Relaxed structures from a DFT study of the Ga vacancy at the As core of the 90° Shockley partial in GaAs (F-43m)

They can include metastable forms and reference structures, such as a clean host or a free molecule. Learned potentials proposed many of the starting structures, and made any amorphous part.

The defect in the dipole's cell (As288Ga287, charge -2, net moment 1 μB), relaxed in r2SCAN:
575
Lattice="19.6274 -19.6999 0.0151 21.968 19.6999 -0.0305 0 0 16.0337" pbc="T T T"
As 20.419 -16.823 0.013
Ga 22.711 -15.998 0.012
As 15.681 -13.519 0.009
As 22.616 -13.54 0.009
Ga 17.998 -12.704 0.009
As 10.988 -10.216 0.012
As 17.971 -10.241 0.009
As 24.873 -10.241 0.003
Ga 20.29 -9.429 0.008
As 20.33 -6.969 0.012
As 27.199 -7.003 0.005
Ga 29.509 -6.221 0.015
Ga 8.593 -6.105 0.013
Ga 15.711 -6.125 0.004
Ga 22.649 -6.147 0.01
As 29.566 -3.777 0.031
As 15.843 -3.671 0.001
As 22.778 -3.685 0.014
As 8.497 -3.649 0.015
Ga 3.8 -2.862 0.013
Ga 18.206 -2.858 0.013
Ga 25.105 -2.855 0.009
As 18.562 -0.416 0.017
As 25.632 -0.425 0.002
Ga 1.091 0.417 0.033
Ga 20.896 0.42 0.019
Ga 28.103 0.4 -0.003
As 21.159 2.872 0.009
As 28.283 2.858 0.01
As 35.438 2.858 0.021
As 14.363 3.001 -0.006
Ga 23.496 3.701 0.015
Ga 37.742 3.716 -0.016
Ga 16.647 3.751 0.005
As 16.713 6.186 0.003
As 23.595 6.16 0.004
As 30.616 6.162 0.005
Ga 19.008 6.991 -0.002
Ga 25.93 6.97 0.011
Ga 32.952 6.998 -0.003
As 12.13 9.405 -0.014
As 19.023 9.437 -0.005
As 25.952 9.437 -0.004
Ga 14.439 10.169 -0.007
Ga 21.321 10.266 -0.009
Ga 28.275 10.273 0
As 14.421 12.593 0.005
As 21.276 12.721 -0.016
As 28.242 12.738 -0.014
Ga 23.578 13.546 -0.017
As 23.464 16.001 -0.024
As 3.435 -0.412 0.084
Ga 7.899 0.4 0.06
Ga 30.703 3.69 0.147
Ga 31.898 -3.069 0.152
Ga 13.892 0.619 0.275
As 32.38 -0.683 0.778
Ga 11.645 0.61 1.305
As 34.685 -0.642 1.766
Ga 12.18 -6.037 1.943
As 12.243 -3.555 1.853
As 10.971 2.932 1.897
Ga 8.698 7.006 1.948
As 16.964 -16.812 2.014
Ga 19.267 -15.988 2.018
As 19.16 -13.533 2.014
As 26.04 -13.508 1.992
Ga 14.489 -12.697 2.013
Ga 21.465 -12.719 2.012
As 21.432 -10.265 2.011
As 28.298 -10.266 1.992
As 14.484 -10.222 2.007
Ga 30.605 -9.513 2.003
Ga 9.82 -9.371 2.025
Ga 16.813 -9.409 2.016
Ga 23.732 -9.444 2.012
As 30.597 -7.092 2.014
As 23.757 -6.997 2.014
As 9.829 -6.879 2.013
As 16.854 -6.944 2.023
Ga 26.06 -6.205 2.01
Ga 19.191 -6.138 2.019
As 26.12 -3.763 2.015
As 5.017 -3.663 2.025
As 19.328 -3.679 2.028
Ga 35.113 -3.062 1.973
Ga 28.418 -3.045 2.043
Ga 14.69 -2.8 1.984
Ga 21.672 -2.848 2.022
As 22.037 -0.406 2.016
Ga 17.513 0.414 2.041
Ga 24.424 0.416 1.999
Ga 39.229 0.43 1.992
As 31.84 2.67 2.021
As 4.23 2.873 2.002
As 17.726 2.871 2.009
As 24.669 2.871 2.003
Ga 27.053 3.643 2.018
Ga 20.033 3.699 2.013
Ga 34.078 3.67 1.985
Ga 6.485 3.752 1.964
Ga 13.214 3.82 1.972
As 27.112 6.128 2.001
As 13.271 6.238 2.002
As 20.135 6.155 2.004
As 34.142 6.155 1.985
Ga 15.577 6.986 2.009
Ga 22.446 6.985 2.006
Ga 29.455 6.965 2.027
As 15.578 9.42 2.018
As 22.475 9.445 1.998
As 29.464 9.453 2.004
Ga 17.868 10.241 2
Ga 24.792 10.271 1.999
As 17.824 12.687 1.995
As 24.758 12.734 1.991
Ga 20.106 13.529 1.988
Ga 27.075 13.576 1.997
As 19.99 15.983 1.978
Ga 22.269 16.821 1.978
As 21.928 19.276 1.993
Ga 32.911 -6.405 2.052
As 32.911 -4.014 2.103
Ga 7.339 -2.786 2.064
As 28.91 -0.648 2.122
As 15.219 -0.392 2.066
Ga 4.636 0.425 2.071
As 7.022 -0.334 2.207
As 31.24 -0.474 2.965
As 11.758 -0.354 3.639
Ga 31.649 -2.878 3.845
Ga 11.192 -2.742 3.916
As 38.01 -0.425 3.93
Ga 35.59 0.41 3.927
Ga 9.857 3.801 3.926
As 9.845 6.232 3.944
As 20.428 -16.821 4.02
Ga 22.72 -15.994 4.024
As 15.667 -13.54 4.012
As 22.614 -13.542 4.017
Ga 17.987 -12.718 4.018
Ga 24.906 -12.719 4.012
As 17.97 -10.255 4.015
As 24.866 -10.272 4.013
As 10.984 -10.241 4.023
Ga 27.162 -9.467 4.003
Ga 13.305 -9.373 4.004
Ga 20.289 -9.437 4.017
As 20.335 -6.978 4.018
As 27.168 -7.035 4.013
As 13.326 -6.883 3.984
Ga 29.476 -6.296 4.024
Ga 15.684 -6.099 4.024
Ga 22.651 -6.146 4.021
Ga 8.672 -5.99 4.026
As 29.473 -3.885 4.037
As 36.216 -3.77 4.019
As 22.786 -3.692 4.024
As 15.786 -3.634 4.035
As 8.696 -3.482 4.032
Ga 3.772 -2.873 4.018
Ga 25.109 -2.863 4.04
Ga 18.172 -2.843 4.025
As 3.425 -0.419 4.022
As 25.491 -0.424 4.028
Ga 1.1 0.421 4.003
Ga 20.898 0.419 4.034
As 28.224 2.816 4.017
As 14.29 2.873 3.96
As 21.172 2.872 4.01
As 35.379 2.87 3.954
As 7.572 2.999 3.992
Ga 30.665 3.581 3.956
Ga 16.587 3.685 4.006
Ga 23.512 3.697 4.008
Ga 37.712 3.693 3.977
As 16.685 6.14 4.012
As 30.614 6.09 4.028
As 23.61 6.162 4.002
Ga 12.136 7.016 4.004
Ga 18.986 6.963 4.007
Ga 25.946 6.98 3.998
Ga 32.94 6.964 3.991
As 12.126 9.44 4.008
As 19.01 9.415 4.002
As 25.976 9.456 3.997
Ga 14.435 10.197 4.037
Ga 21.309 10.252 4.001
Ga 28.306 10.309 4.003
As 21.264 12.708 3.993
As 28.304 12.795 3.995
Ga 16.672 13.486 4.003
Ga 23.565 13.535 3.992
As 23.443 15.99 3.984
Ga 18.822 16.828 3.973
As 18.541 -0.402 4.082
Ga 14.059 0.4 4.053
Ga 27.869 0.362 4.121
As 14.409 12.62 4.066
Ga 8.065 0.609 4.294
Ga 10.306 0.601 5.331
As 34.535 -0.482 5.912
Ga 39.199 0.417 5.935
As 10.942 2.924 5.908
As 16.939 -16.821 6.011
Ga 19.25 -15.997 6.02
As 19.154 -13.538 6.023
As 26.042 -13.502 6.028
Ga 14.475 -12.723 6.012
Ga 21.463 -12.719 6.023
As 21.435 -10.26 6.022
As 28.309 -10.257 6.004
As 14.473 -10.244 6.003
Ga 30.611 -9.475 6.027
Ga 9.818 -9.384 6.025
Ga 16.805 -9.429 6.016
Ga 23.738 -9.429 6.015
As 16.852 -6.966 6.013
As 23.777 -6.976 6.022
As 30.595 -7.05 6.039
As 9.827 -6.891 6.027
Ga 19.187 -6.152 6.018
Ga 26.086 -6.16 6.02
Ga 32.844 -6.156 6.013
Ga 12.175 -6.043 6.009
As 4.991 -3.693 6.013
As 19.322 -3.697 6.016
As 26.208 -3.712 6.034
As 32.744 -3.698 5.968
As 12.23 -3.555 6.009
Ga 21.661 -2.863 6.021
Ga 28.513 -2.863 6.032
Ga 35.009 -2.9 5.969
Ga 7.298 -2.805 6.014
As 29.151 -0.499 6.02
As 22.013 -0.419 6.025
Ga 24.346 0.422 6.01
As 31.819 2.765 6.045
As 4.228 2.879 6.015
As 17.707 2.866 6.015
As 24.654 2.873 6.011
Ga 34.166 3.62 6.002
Ga 13.235 3.713 5.974
Ga 20.028 3.685 6.01
Ga 27.029 3.678 5.993
Ga 6.494 3.757 6.021
As 20.132 6.146 6.009
As 27.096 6.148 6.007
As 34.123 6.113 5.994
As 13.259 6.162 5.992
Ga 8.707 7.006 5.965
Ga 15.558 6.959 6.018
Ga 22.447 6.973 6.005
Ga 29.445 6.957 6.013
As 15.574 9.399 6.032
As 22.472 9.433 6.002
As 29.463 9.446 6.009
Ga 17.866 10.228 6.005
Ga 24.789 10.255 6
As 17.825 12.673 5.999
As 24.748 12.717 5.994
Ga 20.102 13.534 5.993
Ga 27.062 13.552 5.993
As 19.985 15.991 5.979
Ga 22.266 16.829 5.986
As 21.938 19.287 5.97
Ga 14.646 -2.775 6.061
As 6.74 -0.395 6.099
Ga 4.455 0.415 6.059
Ga 17.34 0.421 6.078
As 14.942 -0.327 6.202
Ga 32.032 0.273 6.351
As 10.197 -0.381 7.644
Ga 10.812 -2.768 7.915
As 38.126 -0.432 7.949
Ga 27.843 0.367 7.9
Ga 35.78 0.36 7.861
Ga 9.874 3.774 7.928
As 20.418 -16.824 8.025
Ga 22.71 -15.996 8.027
As 15.661 -13.54 8.021
As 22.617 -13.538 8.026
Ga 17.982 -12.716 8.026
Ga 24.9 -12.678 8.019
As 10.976 -10.258 8.03
As 17.962 -10.253 8.025
As 24.876 -10.236 8.02
Ga 13.307 -9.418 8.011
Ga 20.282 -9.435 8.025
Ga 27.18 -9.433 8.008
As 20.324 -6.977 8.028
As 27.2 -6.99 8.024
As 13.352 -6.941 7.99
Ga 22.642 -6.151 8.025
Ga 29.5 -6.194 8.04
Ga 8.593 -6.109 8.031
Ga 15.702 -6.138 8.019
As 29.562 -3.752 8.049
As 36.173 -3.772 7.962
As 8.499 -3.652 8.033
As 15.835 -3.681 8.017
As 22.77 -3.695 8.028
Ga 3.795 -2.86 8.027
Ga 18.198 -2.867 8.024
Ga 25.091 -2.86 8.015
As 18.55 -0.424 8.024
As 25.458 -0.42 8.004
Ga 1.076 0.415 8.04
Ga 20.878 0.419 8.011
As 28.158 2.824 8.007
As 35.399 2.815 7.997
As 7.629 2.883 8.001
As 21.161 2.869 8.017
As 14.367 3 8.011
Ga 30.561 3.578 8.037
Ga 16.652 3.748 8.021
Ga 23.501 3.696 8.013
Ga 37.711 3.696 7.994
As 30.597 6.083 8.024
As 9.842 6.208 7.963
As 16.718 6.184 8.02
As 23.597 6.156 8.014
Ga 32.93 6.941 8
Ga 12.141 6.985 7.992
Ga 19.013 6.991 8.015
Ga 25.931 6.966 8.013
As 12.131 9.415 8
As 19.024 9.438 8.012
As 25.953 9.432 8.009
Ga 14.412 10.254 8.007
Ga 21.322 10.265 8.006
Ga 28.279 10.259 8.013
As 14.362 12.704 8.009
As 21.272 12.721 7.998
As 28.245 12.727 8.003
Ga 16.657 13.491 7.984
Ga 23.575 13.544 7.998
As 23.459 16.001 7.989
Ga 18.798 16.812 7.97
Ga 31.856 -2.966 8.148
As 3.425 -0.411 8.096
Ga 7.903 0.402 8.078
Ga 13.899 0.618 8.292
As 32.379 -0.606 8.693
Ga 11.651 0.611 9.322
As 34.686 -0.589 9.832
As 12.242 -3.561 9.87
As 10.975 2.933 9.912
As 16.956 -16.819 10.017
Ga 19.262 -15.991 10.027
As 19.158 -13.536 10.027
As 26.043 -13.505 10.006
Ga 14.458 -12.75 10.028
Ga 21.464 -12.717 10.027
As 14.461 -10.262 10.023
As 21.435 -10.261 10.026
As 28.305 -10.258 10.006
Ga 30.615 -9.504 10.017
Ga 9.817 -9.388 10.038
Ga 16.795 -9.434 10.031
Ga 23.737 -9.432 10.027
As 30.607 -7.082 10.022
As 16.839 -6.963 10.038
As 23.768 -6.981 10.029
As 9.827 -6.892 10.029
Ga 19.177 -6.151 10.033
Ga 26.074 -6.169 10.024
Ga 12.177 -6.045 9.959
As 5.016 -3.664 10.037
As 19.311 -3.691 10.043
As 26.166 -3.717 10.025
Ga 35.098 -2.998 10.007
Ga 21.652 -2.86 10.031
Ga 28.471 -2.92 10.041
Ga 14.69 -2.804 10.001
As 28.739 -0.464 10.008
As 21.964 -0.411 10.033
Ga 24.311 0.425 9.998
Ga 39.204 0.42 9.977
As 4.231 2.875 10.015
As 17.733 2.865 10.024
As 24.641 2.871 10.026
Ga 34.128 3.554 10.012
Ga 20.041 3.692 10.028
Ga 27.017 3.665 10.027
Ga 6.487 3.754 9.979
Ga 13.218 3.822 9.987
As 20.14 6.15 10.019
As 27.094 6.137 10.024
As 34.092 6.066 10.004
As 13.274 6.24 10.015
Ga 29.445 6.936 10.037
Ga 8.702 7.013 9.963
Ga 15.574 7 10.012
Ga 22.452 6.979 10.021
As 15.571 9.441 10.007
As 22.477 9.44 10.012
As 29.464 9.431 10.02
Ga 17.864 10.252 10.011
Ga 24.793 10.265 10.014
As 17.813 12.699 9.998
As 24.758 12.73 10.005
Ga 20.098 13.533 9.997
Ga 27.074 13.574 10.008
As 19.973 15.986 9.977
Ga 22.256 16.82 9.985
As 21.911 19.275 9.997
Ga 32.889 -6.282 10.093
Ga 7.337 -2.785 10.078
As 15.225 -0.396 10.084
Ga 4.631 0.425 10.082
Ga 17.522 0.408 10.06
As 31.687 2.753 10.114
As 32.851 -3.861 10.174
As 7.018 -0.334 10.22
Ga 31.011 0.362 10.444
As 11.762 -0.354 11.655
Ga 11.193 -2.742 11.93
Ga 35.682 0.408 11.921
Ga 9.858 3.801 11.941
As 20.426 -16.823 12.03
Ga 22.718 -15.996 12.036
As 15.67 -13.541 12.029
As 22.612 -13.545 12.031
Ga 17.99 -12.718 12.03
Ga 24.904 -12.722 12.025
As 10.981 -10.255 12.038
As 17.968 -10.257 12.03
As 24.863 -10.276 12.027
Ga 27.159 -9.477 12.016
Ga 13.302 -9.382 12.019
Ga 20.287 -9.439 12.03
As 20.328 -6.982 12.033
As 27.158 -7.046 12.027
As 13.324 -6.891 11.999
Ga 29.469 -6.331 12.025
Ga 22.642 -6.152 12.031
Ga 15.682 -6.104 12.04
Ga 8.671 -5.99 12.037
As 29.459 -3.917 12.024
As 36.225 -3.761 12.028
As 22.766 -3.698 12.035
As 8.696 -3.482 12.044
Ga 3.77 -2.873 12.027
Ga 25.085 -2.877 12.03
Ga 18.169 -2.846 12.045
As 3.42 -0.419 12.032
As 25.35 -0.424 12.037
As 38.07 -0.427 11.969
Ga 1.094 0.419 12.008
Ga 27.65 0.398 11.98
As 14.292 2.872 11.975
As 21.171 2.871 12.038
As 35.408 2.857 12.006
As 7.572 2.999 12.007
Ga 16.59 3.683 12.016
Ga 23.509 3.696 12.039
Ga 37.739 3.697 11.99
As 16.686 6.139 12.012
As 9.846 6.231 11.958
As 23.607 6.161 12.028
Ga 32.942 6.945 12.018
Ga 12.138 7.014 12.018
Ga 18.988 6.96 12.018
Ga 25.942 6.978 12.031
As 12.13 9.437 12.021
As 19.011 9.414 12.008
As 25.974 9.455 12.018
Ga 14.44 10.194 12.033
Ga 21.309 10.251 12.013
Ga 28.303 10.311 12.013
As 21.263 12.709 12
As 28.303 12.796 12.006
Ga 16.681 13.491 12.019
Ga 23.565 13.534 12.003
As 23.441 15.989 11.99
Ga 18.839 16.823 11.99
As 15.784 -3.638 12.052
As 18.54 -0.405 12.113
Ga 14.064 0.399 12.07
Ga 20.896 0.419 12.078
As 28.156 2.825 12.06
Ga 30.578 3.605 12.12
As 30.599 6.1 12.074
As 14.419 12.619 12.054
Ga 31.676 -3.041 12.189
Ga 8.063 0.608 12.306
As 31.148 -0.645 12.779
Ga 10.305 0.6 13.344
As 28.878 -0.638 13.832
As 10.94 2.922 13.923
As 16.953 -16.817 14.033
Ga 19.261 -15.995 14.036
As 19.158 -13.538 14.037
As 26.039 -13.507 14.043
Ga 14.504 -12.696 14.034
Ga 21.464 -12.722 14.037
As 21.429 -10.266 14.037
As 28.306 -10.267 14.019
As 14.485 -10.224 14.021
Ga 30.61 -9.493 14.041
Ga 9.819 -9.374 14.038
Ga 16.816 -9.417 14.033
Ga 23.731 -9.444 14.031
As 30.603 -7.068 14.047
As 16.858 -6.957 14.03
As 23.756 -6.995 14.036
As 9.827 -6.883 14.039
Ga 26.062 -6.205 14.036
Ga 19.192 -6.147 14.036
Ga 12.176 -6.039 14.023
As 26.136 -3.761 14.041
As 4.988 -3.692 14.025
As 19.326 -3.691 14.036
As 12.231 -3.552 14.024
Ga 28.442 -3.045 14.028
Ga 21.665 -2.859 14.043
Ga 35.07 -2.937 14.02
Ga 7.297 -2.805 14.027
As 34.739 -0.47 13.992
Ga 39.244 0.425 13.967
As 4.224 2.877 14.03
As 17.703 2.87 14.033
Ga 13.233 3.711 13.989
Ga 20.025 3.687 14.034
Ga 34.247 3.689 14.049
Ga 6.491 3.753 14.036
As 20.129 6.148 14.027
As 27.097 6.148 14.044
As 13.258 6.159 14.007
As 34.154 6.161 14.025
Ga 15.562 6.944 14.021
Ga 8.705 6.997 13.98
Ga 22.443 6.975 14.027
Ga 29.433 6.993 14.049
As 15.583 9.38 14.025
As 22.469 9.436 14.019
As 29.457 9.471 14.024
Ga 17.872 10.217 14.015
Ga 24.786 10.258 14.019
As 17.84 12.662 14.005
As 24.745 12.719 14.009
Ga 20.114 13.529 14.007
Ga 27.061 13.554 14.005
As 20.004 15.987 13.993
Ga 22.282 16.827 14
As 21.968 19.287 13.995
Ga 32.899 -6.304 14.069
As 32.866 -3.874 14.115
Ga 14.648 -2.773 14.079
As 6.737 -0.396 14.112
As 22.035 -0.416 14.074
Ga 4.452 0.413 14.072
Ga 17.342 0.423 14.104
Ga 24.378 0.428 14.092
As 24.655 2.878 14.055
Ga 27.027 3.672 14.068
As 14.944 -0.325 14.222
As 31.908 2.865 14.152
Ga 32.496 0.482 14.478
As 10.193 -0.381 15.658
Ga 10.812 -2.767 15.931
Ga 35.89 0.413 15.939
Ga 9.87 3.769 15.944
Ga 24.899 -12.683 16.036
Ga 13.321 -9.392 16.029
Ga 27.179 -9.445 16.023
As 13.361 -6.921 16.006
As 36.237 -3.803 15.989
As 38.194 -0.431 15.994
As 7.624 2.88 16.018
As 9.838 6.201 15.98
Ga 12.136 6.977 16.009
Ga 16.69 13.456 16.003
Ga 18.846 16.805 15.998
